Relaxed structures: P63/mcm Hf5Ge3(10-10) on I4/m Hf5Te4(110)

2 cells of Hf5Ge3(10-10) on 3 of Hf5Te4(110), with [1-21-3] along [1-13]; the film is strained by +2.9% and −4.9% in the plane and +1.6% along its normal. The learned potential PET-MAD placed the film on the substrate, for up to three pairs of terminations. DFT then relaxed up to 6 Å on each side of the interface, with the rest of the substrate held and the rest of the film rigid, and the same atoms of each slab alone.

The interface (24 Ge, 70 Hf and 24 Te atoms), relaxed in r2SCAN+rVV10:
118
Lattice="5.6602 7.5406 0 -5.6602 7.5406 0 0 0 40.32" pbc="T T F"
Te -1.888 5.839 6.739
Te 1.885 5.839 6.739
Te -0.001 13.38 6.739
Hf -3.777 7.97 7.157
Hf -0.004 7.97 7.157
Hf 3.769 7.97 7.157
Te 0 2.562 7.457
Te -1.887 10.103 7.457
Te 1.886 10.103 7.457
Hf -3.774 5.094 8.841
Hf 0 5.094 8.841
Hf 3.773 5.094 8.841
Hf -1.891 7.534 9.35
Hf 1.883 7.534 9.35
Hf 5.656 7.534 9.35
Hf -3.773 9.966 9.709
Hf 0 9.966 9.709
Hf 3.774 9.966 9.709
Te -1.887 5.004 11.061
Te 1.887 5.004 11.061
Te 0 12.544 11.061
Hf -3.773 7.104 11.727
Hf 0 7.104 11.727
Hf 3.774 7.104 11.727
Te 0 1.761 11.836
Te -1.887 9.302 11.836
Te 1.887 9.302 11.836
Te -3.773 5.779 14.304
Te 0 5.779 14.304
Te 3.773 5.779 14.304
Hf 0 0.436 14.413
Hf -1.887 7.977 14.413
Hf 1.887 7.977 14.413
Te 1.88 2.543 14.961
Te -0.045 10.096 15.05
Te -1.836 2.548 15.051
Hf 1.874 5.087 16.385
Hf -1.857 5.112 16.46
Hf -0.024 12.661 16.466
Hf -0.073 7.573 16.82
Hf 3.832 7.57 16.83
Hf -3.763 7.507 16.85
Hf 0.13 2.477 17.244
Hf -2.021 10.031 17.226
Hf 1.894 10.081 17.153
Te 0.134 4.986 18.733
Te 3.607 5.003 18.707
Te -3.756 5.061 18.676
Hf 1.852 7.364 19.02
Te -0.04 9.505 19.237
Te 3.822 9.441 19.281
Te -3.765 9.007 19.389
Hf -0.219 14.521 19.427
Hf -1.628 7.02 19.497
Hf -0.993 3.8 21.386
Hf 1.745 5.848 21.425
Hf -1.085 11.317 21.364
Hf -3.838 5.832 21.515
Hf 3.22 8.525 21.913
Hf 0.363 8.556 21.895
Hf 0.386 1.057 21.96
Hf -2.472 8.59 22.009
Ge -1.062 6.268 22.243
Ge 4.67 6.251 22.213
Ge 1.787 3.365 22.292
Ge 1.805 10.864 22.285
Ge -1.057 2.514 23.87
Ge -3.885 7.146 23.923
Ge 1.782 7.151 23.889
Ge -1.025 10.058 23.875
Hf 3.21 4.843 24.24
Hf 0.378 12.36 24.247
Hf -2.45 4.831 24.253
Hf 0.377 4.834 24.251
Hf -1.035 7.611 24.807
Hf 4.618 7.604 24.799
Hf -3.872 9.584 24.833
Hf 1.794 9.573 24.837
Hf -1.036 2.891 26.584
Ge 1.794 4.021 26.584
Ge -1.036 5.649 26.584
Hf -3.866 6.779 26.584
Hf 1.794 6.779 26.584
Hf -1.036 10.432 26.584
Ge 1.794 11.562 26.584
Ge -1.036 13.19 26.584
Hf -1.036 7.636 28.356
Hf 4.624 7.636 28.356
Hf -3.866 9.576 28.356
Hf 1.794 9.576 28.356
Hf -2.452 4.835 28.875
Hf 0.378 4.833 28.874
Hf 3.208 4.835 28.875
Hf 0.378 12.374 28.874
Ge -1.036 2.534 29.323
Ge -3.865 7.134 29.325
Ge 1.795 7.134 29.325
Ge -1.036 10.075 29.323
Ge 1.798 3.376 30.81
Ge -1.032 6.292 30.81
Ge 4.628 6.292 30.81
Ge 1.798 10.916 30.81
Hf 0.378 1.065 31.269
Hf -2.452 8.605 31.273
Hf 0.378 8.605 31.269
Hf 3.208 8.605 31.273
Hf -1.043 3.866 31.858
Hf -3.866 5.802 31.857
Hf 1.794 5.802 31.857
Hf -1.043 11.407 31.858
Hf 1.795 2.947 33.453
Hf -1.039 6.718 33.453
Hf 4.622 6.718 33.453
Hf 1.795 10.487 33.453
Ge -1.028 1.898 33.613
Ge -3.869 7.77 33.615
Ge 1.791 7.77 33.615
Ge -1.028 9.439 33.613

The strained slab of P63/mcm Hf5Ge3(10-10) alone (24 Ge and 40 Hf atoms), relaxed in r2SCAN+rVV10:
64
Lattice="5.6602 7.5406 0 -5.6602 7.5406 0 0 0 25.6" pbc="T T F"
Hf -1.03 3.685 6.743
Hf -3.872 5.928 6.742
Hf 1.788 5.928 6.743
Hf -1.031 11.226 6.743
Hf 0.379 1.036 7.222
Hf -2.452 8.577 7.221
Hf 0.379 8.577 7.221
Hf 3.209 8.577 7.22
Ge 1.796 3.37 7.386
Ge -1.038 6.243 7.386
Ge 4.623 6.243 7.386
Ge 1.796 10.911 7.386
Ge -1.037 2.485 9.162
Ge -3.867 7.128 9.162
Ge 1.793 7.128 9.162
Ge -1.036 10.026 9.161
Hf -2.451 4.807 9.488
Hf 0.379 4.807 9.488
Hf 3.208 4.807 9.488
Hf 0.379 12.347 9.489
Hf -1.038 7.574 10.056
Hf 4.623 7.574 10.056
Hf -3.866 9.58 10.056
Hf 1.794 9.581 10.056
Hf -1.036 2.863 11.837
Ge 1.794 3.993 11.837
Ge -1.036 5.62 11.837
Hf -3.866 6.751 11.837
Hf 1.795 6.751 11.837
Hf -1.036 10.403 11.837
Ge 1.794 11.533 11.837
Ge -1.036 13.161 11.837
Hf -1.036 7.607 13.608
Hf 4.624 7.607 13.608
Hf -3.866 9.547 13.609
Hf 1.794 9.547 13.609
Hf -2.452 4.807 14.128
Hf 0.378 4.805 14.127
Hf 3.208 4.807 14.128
Hf 0.378 12.345 14.127
Ge -1.036 2.506 14.576
Ge -3.865 7.106 14.578
Ge 1.795 7.106 14.578
Ge -1.036 10.046 14.576
Ge 1.798 3.347 16.063
Ge -1.032 6.263 16.063
Ge 4.628 6.263 16.063
Ge 1.799 10.888 16.063
Hf 0.378 1.036 16.522
Hf -2.452 8.577 16.526
Hf 0.378 8.577 16.522
Hf 3.209 8.577 16.526
Hf -1.043 3.837 17.111
Hf -3.866 5.773 17.11
Hf 1.794 5.773 17.11
Hf -1.043 11.378 17.111
Hf 1.795 2.918 18.706
Hf -1.038 6.689 18.706
Hf 4.622 6.689 18.706
Hf 1.795 10.459 18.706
Ge -1.028 1.869 18.866
Ge -3.869 7.741 18.868
Ge 1.791 7.741 18.868
Ge -1.028 9.41 18.866

The interface (24 Ge, 70 Hf and 24 Te atoms), relaxed in r2SCAN+rVV10:
118
Lattice="5.6602 7.5406 0 -5.6602 7.5406 0 0 0 40.96" pbc="T T F"
Te -1.888 5.839 6.769
Te 1.885 5.839 6.769
Te -0.001 13.38 6.769
Hf -3.777 7.97 7.187
Hf -0.004 7.97 7.187
Hf 3.769 7.97 7.187
Te 0 2.562 7.487
Te -1.887 10.103 7.487
Te 1.886 10.103 7.487
Hf -3.774 5.094 8.871
Hf 0 5.094 8.871
Hf 3.773 5.094 8.871
Hf -1.891 7.534 9.38
Hf 1.883 7.534 9.38
Hf 5.656 7.534 9.38
Hf -3.773 9.966 9.739
Hf 0 9.966 9.739
Hf 3.774 9.966 9.739
Te -1.887 5.004 11.091
Te 1.887 5.004 11.091
Te 0 12.544 11.091
Hf -3.773 7.104 11.758
Hf 0 7.104 11.758
Hf 3.774 7.104 11.758
Te 0 1.761 11.867
Te -1.887 9.302 11.867
Te 1.887 9.302 11.867
Te -3.773 5.779 14.334
Te 0 5.779 14.334
Te 3.773 5.779 14.334
Hf 0 0.436 14.443
Hf -1.887 7.977 14.443
Hf 1.887 7.977 14.443
Te 1.89 2.545 15.048
Te -1.865 2.536 15.055
Te -0.023 10.077 15.058
Hf -1.895 5.083 16.436
Hf 1.891 5.136 16.42
Hf 0.011 12.625 16.442
Hf 3.875 7.533 16.849
Hf -0.098 7.536 16.852
Hf -3.767 7.52 16.976
Hf 0.051 2.511 17.236
Hf 1.887 9.964 17.186
Hf -1.933 10.057 17.246
Te 0.006 5.059 18.635
Te 3.774 5.071 18.647
Te 1.895 12.449 18.667
Te 3.855 9.235 19.248
Hf 1.873 7.144 19.288
Te -0.073 9.248 19.261
Te -3.778 9.347 19.395
Hf -1.955 6.962 19.643
Hf 0.104 14.487 19.694
Ge -0.913 4.051 21.762
Ge -3.695 6.975 21.814
Ge -0.799 11.625 21.751
Ge 1.969 6.882 21.863
Hf 0.557 9.216 22.05
Hf -2.252 9.324 22.045
Hf 0.543 1.772 22.086
Hf 3.391 9.199 22.059
Hf 1.981 11.987 22.56
Hf 1.969 4.447 22.687
Hf -0.903 6.508 22.663
Hf 4.85 6.504 22.723
Ge -0.864 8.505 24.428
Ge 4.814 8.515 24.448
Ge -3.672 10.019 24.443
Ge 1.978 10.064 24.413
Hf -0.887 3.764 24.49
Hf -3.673 7.232 24.489
Hf 1.974 7.256 24.482
Hf -0.816 11.294 24.482
Hf 1.986 4.513 26.224
Hf -0.835 6.495 26.224
Hf 4.798 6.495 26.23
Hf 1.977 12.06 26.219
Hf 0.566 1.737 26.766
Hf -2.265 9.277 26.764
Hf 0.566 9.278 26.766
Hf 3.396 9.277 26.764
Ge -0.85 4.041 27.189
Ge -3.679 6.974 27.189
Ge 1.981 6.974 27.189
Ge -0.85 11.581 27.189
Ge 1.981 3.204 28.702
Ge -0.849 7.811 28.702
Ge 4.811 7.811 28.702
Ge 1.981 10.744 28.702
Hf -2.265 5.507 29.126
Hf 0.566 5.508 29.125
Hf 3.396 5.507 29.126
Hf 0.566 13.049 29.125
Hf -0.846 2.718 29.647
Hf -3.685 8.3 29.648
Hf 1.975 8.3 29.648
Hf -0.847 10.259 29.647
Hf 1.981 3.494 31.418
Ge -0.848 4.682 31.441
Ge -3.683 6.331 31.437
Ge 1.977 6.331 31.437
Hf -0.847 7.523 31.418
Hf 4.813 7.523 31.418
Hf 1.981 11.035 31.418
Ge -0.848 12.223 31.441
Hf -0.864 2.708 33.282
Hf -3.689 8.308 33.276
Hf 1.971 8.308 33.276
Hf -0.864 10.249 33.282
Hf -2.273 5.505 33.725
Hf 0.559 5.511 33.729
Hf 3.388 5.505 33.725
Hf 0.559 13.052 33.729
Ge 1.974 3.234 34.24
Ge -0.857 7.781 34.242
Ge 4.803 7.781 34.242
Ge 1.974 10.774 34.24

The strained slab of P63/mcm Hf5Ge3(10-10) alone (24 Ge and 40 Hf atoms), relaxed in r2SCAN+rVV10:
64
Lattice="5.6602 7.5406 0 -5.6602 7.5406 0 0 0 25.6" pbc="T T F"
Ge -0.842 3.969 6.552
Ge -3.67 6.958 6.552
Ge 1.99 6.958 6.552
Ge -0.842 11.51 6.552
Hf 0.575 1.693 7.02
Hf -2.255 9.235 7.021
Hf 0.575 9.233 7.02
Hf 3.405 9.235 7.021
Hf 1.989 4.485 7.492
Hf -0.841 6.443 7.49
Hf 4.819 6.443 7.49
Hf 1.989 12.025 7.492
Hf -0.839 3.731 9.326
Hf -3.67 7.195 9.326
Hf 1.99 7.195 9.326
Ge -0.839 8.435 9.307
Ge 4.821 8.435 9.307
Ge -3.671 10.032 9.307
Ge 1.989 10.032 9.307
Hf -0.839 11.272 9.326
Hf 1.99 4.477 11.096
Hf -0.84 6.449 11.096
Hf 4.821 6.449 11.096
Hf 1.99 12.018 11.096
Hf 0.575 1.693 11.623
Hf -2.255 9.233 11.621
Hf 0.575 9.234 11.623
Hf 3.405 9.233 11.621
Ge -0.84 3.996 12.046
Ge -3.669 6.93 12.047
Ge 1.991 6.93 12.047
Ge -0.84 11.537 12.046
Ge 1.991 3.159 13.559
Ge -0.84 7.767 13.56
Ge 4.821 7.767 13.56
Ge 1.991 10.7 13.559
Hf -2.255 5.463 13.984
Hf 0.576 5.464 13.983
Hf 3.405 5.463 13.984
Hf 0.576 13.004 13.983
Hf -0.837 2.674 14.504
Hf -3.676 8.256 14.506
Hf 1.985 8.256 14.506
Hf -0.837 10.215 14.504
Hf 1.991 3.45 16.276
Ge -0.838 4.638 16.299
Ge -3.673 6.287 16.295
Ge 1.987 6.287 16.295
Hf -0.837 7.479 16.275
Hf 4.823 7.479 16.275
Hf 1.991 10.99 16.276
Ge -0.838 12.179 16.299
Hf -0.854 2.664 18.14
Hf -3.679 8.263 18.134
Hf 1.981 8.263 18.134
Hf -0.854 10.205 18.14
Hf -2.263 5.461 18.583
Hf 0.569 5.467 18.586
Hf 3.397 5.461 18.583
Hf 0.569 13.008 18.586
Ge 1.983 3.189 19.098
Ge -0.848 7.737 19.1
Ge 4.813 7.737 19.1
Ge 1.983 10.73 19.098

The interface (24 Ge, 70 Hf and 24 Te atoms), relaxed in r2SCAN+rVV10:
118
Lattice="5.6602 7.5406 0 -5.6602 7.5406 0 0 0 40.32" pbc="T T F"
Te -1.888 5.839 6.601
Te 1.885 5.839 6.601
Te -0.001 13.38 6.601
Hf -3.777 7.97 7.02
Hf -0.004 7.97 7.02
Hf 3.769 7.97 7.02
Te 0 2.562 7.32
Te -1.887 10.103 7.32
Te 1.886 10.103 7.32
Hf -3.774 5.094 8.704
Hf 0 5.094 8.704
Hf 3.773 5.094 8.704
Hf -1.891 7.534 9.213
Hf 1.883 7.534 9.213
Hf 5.656 7.534 9.213
Hf -3.773 9.966 9.572
Hf 0 9.966 9.572
Hf 3.774 9.966 9.572
Te -1.887 5.004 10.924
Te 1.887 5.004 10.924
Te 0 12.544 10.924
Hf -3.773 7.104 11.59
Hf 0 7.104 11.59
Hf 3.774 7.104 11.59
Te 0 1.761 11.699
Te -1.887 9.302 11.699
Te 1.887 9.302 11.699
Te -3.773 5.779 14.167
Te 0 5.779 14.167
Te 3.773 5.779 14.167
Hf 0 0.436 14.276
Hf -1.887 7.977 14.276
Hf 1.887 7.977 14.276
Te -1.897 2.547 14.849
Te 1.897 2.547 14.85
Te 0 10.097 14.946
Hf -1.916 5.084 16.256
Hf 1.917 5.085 16.257
Hf 0 12.674 16.381
Hf -3.737 7.521 16.698
Hf 3.738 7.521 16.698
Hf 0 7.564 16.708
Hf 0 2.449 16.995
Hf -1.959 10.045 17.086
Hf 1.96 10.044 17.086
Te 0 4.962 18.366
Te -3.637 5.022 18.612
Te 3.638 5.023 18.612
Te 0 9.513 19.089
Hf 0.002 14.563 19.061
Te -3.83 9.274 19.158
Te 3.831 9.271 19.158
Hf -1.699 7.118 19.255
Hf 1.699 7.118 19.255
Ge 0 6.241 21.524
Hf 0 1.616 21.649
Ge 0 13.881 21.64
Hf -2.885 5.135 21.662
Hf 2.885 5.135 21.662
Ge -2.683 7.89 21.681
Ge 2.681 7.89 21.681
Hf 0 9.061 21.823
Hf 0 4.286 23.373
Hf -2.814 9.902 23.406
Hf 2.815 9.902 23.406
Hf 0 11.835 23.385
Hf -4.235 7.112 23.897
Hf 4.236 7.112 23.897
Hf -1.399 7.071 23.976
Hf 1.399 7.07 23.976
Ge 0 1.859 24.384
Ge -2.836 4.793 24.387
Ge 2.836 4.793 24.387
Ge 0 9.411 24.458
Ge 0 5.616 25.908
Ge -2.829 8.561 25.897
Ge 2.829 8.561 25.897
Ge 0 13.179 25.875
Hf -1.416 3.321 26.334
Hf 1.416 3.322 26.334
Hf -1.417 10.878 26.35
Hf 1.417 10.878 26.349
Hf 0 0.524 26.863
Hf -2.83 6.125 26.863
Hf 2.83 6.125 26.863
Hf 0 8.064 26.863
Ge 0 2.51 28.636
Ge -2.83 4.138 28.635
Ge 2.83 4.138 28.635
Hf 0 5.268 28.636
Hf -2.83 8.921 28.635
Hf 2.83 8.921 28.635
Ge 0 10.051 28.636
Hf 0 12.809 28.636
Hf -0.007 0.546 30.406
Hf -2.831 6.102 30.407
Hf 2.829 6.102 30.407
Hf -0.007 8.086 30.406
Hf -1.418 3.325 30.961
Hf 1.412 3.326 30.964
Hf -1.418 10.866 30.961
Hf 1.412 10.867 30.964
Ge -0.001 5.642 31.319
Ge -2.833 8.545 31.319
Ge 2.827 8.545 31.319
Ge -0.001 13.183 31.319
Ge 0.002 1.87 32.972
Ge -2.83 4.778 32.975
Ge 2.83 4.778 32.975
Ge 0.002 9.41 32.972
Hf -4.247 7.094 33.295
Hf -1.414 7.096 33.291
Hf 1.413 7.094 33.295
Hf 4.246 7.096 33.291
Hf -0.004 4.413 33.744
Hf -2.826 9.778 33.747
Hf 2.834 9.778 33.747
Hf -0.004 11.953 33.744

The strained slab of P63/mcm Hf5Ge3(10-10) alone (24 Ge and 40 Hf atoms), relaxed in r2SCAN+rVV10:
64
Lattice="5.6602 7.5406 0 -5.6602 7.5406 0 0 0 25.6" pbc="T T F"
Ge 0.002 6.258 6.705
Ge -2.828 7.859 6.705
Ge 2.832 7.859 6.705
Ge 0.002 13.798 6.705
Hf 0.002 1.435 6.923
Hf -2.828 5.141 6.923
Hf 2.832 5.141 6.923
Hf 0.002 8.976 6.923
Hf 0.002 4.25 8.465
Hf -2.828 9.867 8.465
Hf 2.832 9.867 8.465
Hf 0.002 11.791 8.465
Hf -4.244 7.059 9.063
Hf -1.414 7.059 9.063
Hf 1.417 7.059 9.063
Hf 4.247 7.059 9.063
Ge 0.002 1.836 9.55
Ge -2.829 4.74 9.549
Ge 2.832 4.74 9.549
Ge 0.002 9.377 9.55
Ge 0.002 5.589 11.013
Ge -2.828 8.529 11.013
Ge 2.832 8.529 11.013
Ge 0.002 13.129 11.013
Hf -1.413 3.288 11.475
Hf 1.417 3.288 11.475
Hf -1.413 10.829 11.475
Hf 1.416 10.829 11.475
Hf 0.002 0.488 11.989
Hf -2.828 6.089 11.989
Hf 2.832 6.089 11.989
Hf 0.002 8.028 11.989
Ge 0.002 2.474 13.761
Ge -2.829 4.102 13.761
Ge 2.832 4.102 13.761
Hf 0.002 5.232 13.761
Hf -2.829 8.885 13.761
Hf 2.832 8.885 13.761
Ge 0.002 10.015 13.761
Hf 0.002 12.773 13.761
Hf -0.006 0.51 15.532
Hf -2.829 6.066 15.533
Hf 2.831 6.066 15.533
Hf -0.006 8.05 15.532
Hf -1.417 3.289 16.087
Hf 1.413 3.29 16.09
Hf -1.417 10.83 16.087
Hf 1.413 10.83 16.09
Ge 0 5.606 16.445
Ge -2.832 8.509 16.444
Ge 2.828 8.509 16.444
Ge 0 13.147 16.445
Ge 0.003 1.834 18.098
Ge -2.829 4.742 18.101
Ge 2.831 4.742 18.101
Ge 0.003 9.374 18.098
Hf -4.245 7.058 18.421
Hf -1.413 7.06 18.417
Hf 1.415 7.058 18.421
Hf 4.247 7.06 18.417
Hf -0.003 4.377 18.869
Hf -2.825 9.742 18.873
Hf 2.835 9.742 18.873
Hf -0.003 11.917 18.869
